Relaxed structures: I41/amd ZrSiO4(100) on P63/mmc TlInS2(0001)

2 cells of ZrSiO4(100) on 6 of TlInS2(0001), with [010] along [01-10]; the film is strained by +0.8% and −3.8% in the plane and +1.5% along its normal. The learned potential PET-MAD placed the film on the substrate, for up to three pairs of terminations. DFT then relaxed up to 6 Å on each side of the interface, with the rest of the substrate held and the rest of the film rigid, and the same atoms of each slab alone.

The interface (18 In, 96 O, 36 S, 24 Si, 18 Tl and 24 Zr atoms), relaxed in r2SCAN+rVV10:
216
Lattice="-5.7632 -3.3274 0 5.7632 -9.9822 0 0 0 57.6" pbc="T T F"
Tl 1.953 -12.18 7.183
Tl 0.032 -8.852 7.183
Tl -1.889 -5.525 7.183
S 0.015 -11.08 9.121
S -1.906 -7.753 9.121
S -3.827 -4.425 9.121
S 3.827 -11.098 9.159
S 1.906 -7.77 9.159
S -0.015 -4.443 9.159
In 1.94 -9.97 10.579
In 5.744 -9.991 10.58
In 3.823 -6.663 10.58
In 0.019 -6.643 10.579
In -1.902 -3.315 10.579
In 1.902 -3.336 10.58
S 1.899 -12.211 12.02
S -0.023 -8.884 12.02
S 3.858 -8.861 12.024
S -1.944 -5.557 12.02
S 1.937 -5.534 12.024
S 0.016 -2.207 12.024
Tl 0 -11.091 14.297
Tl -1.921 -7.764 14.297
Tl 1.921 -7.764 14.297
Tl -3.842 -4.436 14.297
Tl 0 -4.436 14.297
Tl -1.921 -1.109 14.297
S 0 -8.873 16.57
S 3.842 -8.873 16.57
S -1.921 -5.546 16.57
S 1.921 -5.546 16.57
S -3.842 -2.218 16.57
S 0 -2.218 16.57
In 1.921 -9.982 18.013
In 0 -6.655 18.013
In 3.842 -6.655 18.013
In -1.921 -3.327 18.013
In 1.921 -3.327 18.013
In 0 0 18.013
S 0 -11.091 19.457
S -1.921 -7.764 19.457
S 1.921 -7.764 19.457
S -3.842 -4.436 19.457
S 0 -4.436 19.457
S -1.921 -1.109 19.457
Tl 0 -8.873 21.73
Tl 3.842 -8.873 21.73
Tl -1.921 -5.546 21.73
Tl 1.921 -5.546 21.73
Tl -3.842 -2.218 21.73
Tl 0 -2.218 21.73
S 0.022 -11.1 23.997
S 1.921 -7.755 23.957
S -1.907 -7.736 24.009
S -3.838 -4.434 24.035
S -0.028 -4.437 24.036
S -1.938 -1.148 24.021
In 1.931 -9.97 25.404
In 3.828 -6.658 25.437
In 0.034 -6.648 25.43
In -1.927 -3.327 25.47
In 1.902 -3.344 25.481
In -0.023 -0.017 25.471
S 0.03 -8.875 26.846
S 3.818 -8.881 26.837
S 1.941 -5.549 26.885
S 0.007 -2.215 26.917
S -1.956 -5.541 26.952
S -3.885 -2.244 26.965
Tl -0.134 -11.1 28.793
Tl -1.862 -7.772 28.801
Tl -3.905 -4.468 28.792
O 1.639 -10.655 31.234
O 5.028 -9.853 31.222
O -1.261 -5.677 31.223
O 2.129 -4.873 31.237
Si 2.228 -11.674 32.322
O -0.846 -10.616 32.325
Si 4.429 -8.845 32.315
O 2.841 -8.48 32.296
O -1.149 -8.242 32.327
O 0.927 -7.05 32.295
Si -0.661 -6.685 32.315
Si 1.54 -3.856 32.327
O -0.046 -3.494 32.294
O -4.03 -3.243 32.344
O -1.949 -2.054 32.293
O -3.728 -5.632 32.35
Zr 0.821 -9.246 32.484
Zr 2.947 -6.285 32.484
Zr -2.067 -4.257 32.466
Zr 0.072 -1.291 32.466
O 1.768 -10.855 33.672
O 4.885 -9.663 33.665
O -1.115 -5.868 33.665
O 1.999 -4.677 33.674
O 0.614 -8.881 34.544
O 3.154 -6.65 34.544
O -2.264 -3.89 34.54
O 0.268 -1.659 34.54
O -0.498 -11.159 35.769
Zr 1.534 -10.484 35.768
Zr 5.117 -10.041 35.763
O 3.134 -9.064 35.776
Si 0.087 -7.979 35.776
O -1.497 -7.701 35.769
Si 3.682 -7.553 35.775
O 0.634 -6.467 35.777
O -3.381 -6.166 35.768
Zr -1.349 -5.491 35.763
Zr 2.234 -5.048 35.769
O 0.252 -4.072 35.778
Si -2.793 -2.99 35.772
O -4.378 -2.711 35.769
Si 0.798 -2.56 35.771
O -2.247 -1.477 35.778
O 0.604 -8.87 37.004
O 3.164 -6.661 37.003
O -2.277 -3.879 37.004
O 0.283 -1.67 37.003
O 1.724 -10.82 37.883
O 4.924 -9.703 37.883
O -1.158 -5.829 37.883
O 2.043 -4.712 37.883
Si 2.243 -11.712 39.119
O -0.815 -10.625 39.118
Zr 0.802 -9.222 39.12
Si 4.406 -8.811 39.12
O 2.822 -8.52 39.12
O -1.181 -8.236 39.119
O 0.945 -7.009 39.12
Si -0.639 -6.721 39.119
Zr 2.966 -6.311 39.119
O -3.696 -5.634 39.118
Zr -2.08 -4.231 39.12
Si 1.525 -3.82 39.12
O -0.059 -3.529 39.12
O -4.062 -3.245 39.119
O -1.937 -2.018 39.12
Zr 0.084 -1.32 39.119
O 1.723 -10.821 40.355
O 4.927 -9.702 40.356
O -1.158 -5.83 40.355
O 2.045 -4.711 40.356
O 0.602 -8.871 41.235
O 3.165 -6.661 41.235
O -2.28 -3.88 41.235
O 0.283 -1.67 41.235
O -0.496 -11.168 42.472
Zr 1.525 -10.47 42.471
Zr 5.124 -10.054 42.472
O 3.142 -9.068 42.471
Si 0.084 -7.98 42.472
O -1.5 -7.688 42.472
Si 3.684 -7.553 42.471
O 0.626 -6.466 42.471
O -3.378 -6.177 42.472
Zr -1.357 -5.479 42.471
Zr 2.242 -5.063 42.472
O 0.26 -4.077 42.471
Si -2.798 -2.989 42.472
O -4.382 -2.697 42.472
Si 0.802 -2.562 42.471
O -2.255 -1.475 42.471
O 0.604 -8.87 43.708
O 3.164 -6.661 43.707
O -2.277 -3.879 43.708
O 0.283 -1.67 43.707
O 1.724 -10.82 44.587
O 4.924 -9.703 44.587
O -1.158 -5.829 44.587
O 2.043 -4.712 44.587
Si 2.239 -11.712 45.816
O -0.806 -10.628 45.815
Zr 0.795 -9.208 45.826
Si 4.409 -8.813 45.818
O 2.825 -8.534 45.817
O -1.191 -8.233 45.815
O 0.941 -6.999 45.815
Si -0.643 -6.721 45.816
Zr 2.972 -6.327 45.825
O -3.687 -5.637 45.815
Zr -2.087 -4.217 45.826
Si 1.527 -3.822 45.818
O -0.057 -3.542 45.817
O -4.073 -3.242 45.815
O -1.94 -2.008 45.815
Zr 0.091 -1.336 45.825
O 1.718 -10.808 47.049
O -1.164 -5.817 47.049
O 4.93 -9.718 47.05
O 2.048 -4.727 47.05
O 0.57 -8.826 47.923
O 3.194 -6.712 47.922
O -2.311 -3.835 47.923
O 0.312 -1.721 47.922
Zr 1.502 -10.442 49.11
Zr 5.143 -10.092 49.109
Zr -1.38 -5.45 49.11
Zr 2.261 -5.101 49.109
O -0.515 -11.206 49.295
O 3.173 -9.079 49.294
Si 0.105 -8.021 49.285
O -1.487 -7.661 49.296
Si 3.657 -7.521 49.283
O 0.589 -6.462 49.298
O -3.396 -6.215 49.295
O 0.291 -4.088 49.294
Si -2.776 -3.03 49.285
O -4.368 -2.67 49.296
Si 0.775 -2.53 49.283
O -2.293 -1.471 49.298
O 0.695 -9.04 50.369
O 3.069 -6.501 50.368
O -2.187 -4.049 50.369
O 0.187 -1.51 50.368

The strained slab of I41/amd ZrSiO4(100) alone (96 O, 24 Si and 24 Zr atoms), relaxed in r2SCAN+rVV10:
144
Lattice="-5.7632 -3.3274 0 5.7632 -9.9822 0 0 0 33.6" pbc="T T F"
O 1.627 -10.653 7.232
O 5.017 -9.873 7.232
O -1.255 -5.662 7.232
O 2.136 -4.882 7.232
Si 2.217 -11.677 8.313
O -0.855 -10.618 8.302
Si 4.427 -8.848 8.312
O 2.837 -8.487 8.303
O -1.146 -8.244 8.303
O 0.926 -7.048 8.303
Si -0.664 -6.686 8.313
O -3.737 -5.627 8.302
Si 1.545 -3.857 8.312
O -0.045 -3.496 8.303
O -4.027 -3.253 8.303
O -1.956 -2.057 8.303
Zr 0.818 -9.252 8.485
Zr 2.945 -6.282 8.484
Zr -2.064 -4.261 8.485
Zr 0.063 -1.291 8.484
O 1.753 -10.873 9.671
O 4.892 -9.652 9.671
O -1.129 -5.881 9.671
O 2.01 -4.661 9.671
O 0.608 -8.887 10.547
O 3.157 -6.645 10.547
O -2.273 -3.896 10.547
O 0.275 -1.654 10.547
O -0.5 -11.158 11.778
Zr 1.532 -10.485 11.77
Zr 5.115 -10.038 11.77
O 3.131 -9.063 11.777
Si 0.086 -7.98 11.779
O -1.498 -7.701 11.778
Si 3.68 -7.551 11.778
O 0.634 -6.468 11.776
O -3.381 -6.167 11.778
Zr -1.35 -5.494 11.77
Zr 2.234 -5.046 11.77
O 0.249 -4.072 11.777
Si -2.796 -2.989 11.779
O -4.379 -2.71 11.778
Si 0.798 -2.56 11.778
O -2.247 -1.477 11.776
O 0.603 -8.869 13.008
O 3.163 -6.661 13.007
O -2.278 -3.878 13.008
O 0.282 -1.67 13.007
O 1.723 -10.82 13.888
O 4.923 -9.702 13.888
O -1.159 -5.829 13.888
O 2.042 -4.711 13.888
Si 2.242 -11.711 15.123
O -0.816 -10.624 15.123
Zr 0.801 -9.222 15.124
Si 4.405 -8.811 15.124
O 2.821 -8.519 15.125
O -1.182 -8.235 15.123
O 0.944 -7.009 15.124
Si -0.64 -6.72 15.123
Zr 2.965 -6.31 15.124
O -3.697 -5.633 15.123
Zr -2.081 -4.231 15.124
Si 1.524 -3.82 15.124
O -0.06 -3.528 15.125
O -4.063 -3.244 15.123
O -1.938 -2.018 15.124
Zr 0.083 -1.319 15.124
O 1.722 -10.82 16.359
O 4.926 -9.701 16.36
O -1.159 -5.829 16.359
O 2.044 -4.71 16.36
O 0.601 -8.87 17.24
O 3.164 -6.66 17.24
O -2.281 -3.879 17.24
O 0.282 -1.669 17.24
O -0.497 -11.168 18.476
Zr 1.524 -10.47 18.476
Zr 5.123 -10.054 18.476
O 3.141 -9.067 18.475
Si 0.083 -7.979 18.476
O -1.501 -7.687 18.477
Si 3.683 -7.552 18.475
O 0.625 -6.465 18.475
O -3.379 -6.177 18.476
Zr -1.358 -5.479 18.476
Zr 2.241 -5.062 18.476
O 0.259 -4.076 18.475
Si -2.799 -2.988 18.476
O -4.383 -2.696 18.477
Si 0.801 -2.561 18.475
O -2.256 -1.474 18.475
O 0.603 -8.869 19.712
O 3.163 -6.661 19.711
O -2.278 -3.878 19.712
O 0.282 -1.67 19.711
O 1.723 -10.82 20.592
O 4.923 -9.702 20.592
O -1.159 -5.829 20.592
O 2.042 -4.711 20.592
Si 2.238 -11.711 21.82
O -0.807 -10.628 21.82
Zr 0.794 -9.207 21.831
Si 4.408 -8.812 21.822
O 2.824 -8.533 21.821
O -1.192 -8.232 21.82
O 0.94 -6.998 21.82
Si -0.644 -6.72 21.82
Zr 2.971 -6.326 21.83
O -3.688 -5.637 21.82
Zr -2.088 -4.216 21.831
Si 1.526 -3.821 21.822
O -0.058 -3.542 21.821
O -4.074 -3.241 21.82
O -1.941 -2.007 21.82
Zr 0.09 -1.335 21.83
O 1.717 -10.807 23.053
O 4.929 -9.717 23.055
O -1.165 -5.816 23.053
O 2.047 -4.726 23.055
O 0.569 -8.825 23.928
O 3.193 -6.712 23.927
O -2.312 -3.834 23.928
O 0.311 -1.72 23.927
Zr 1.501 -10.441 25.114
Zr 5.142 -10.092 25.114
Zr -1.381 -5.45 25.114
Zr 2.26 -5.101 25.114
O -0.516 -11.206 25.299
O 3.172 -9.078 25.299
Si 0.104 -8.02 25.29
O -1.488 -7.66 25.301
Si 3.656 -7.52 25.287
O 0.588 -6.462 25.303
O -3.397 -6.214 25.299
O 0.29 -4.087 25.299
Si -2.777 -3.029 25.29
O -4.369 -2.669 25.301
Si 0.774 -2.529 25.287
O -2.294 -1.471 25.303
O 0.694 -9.04 26.374
O 3.068 -6.5 26.372
O -2.188 -4.048 26.374
O 0.186 -1.509 26.372
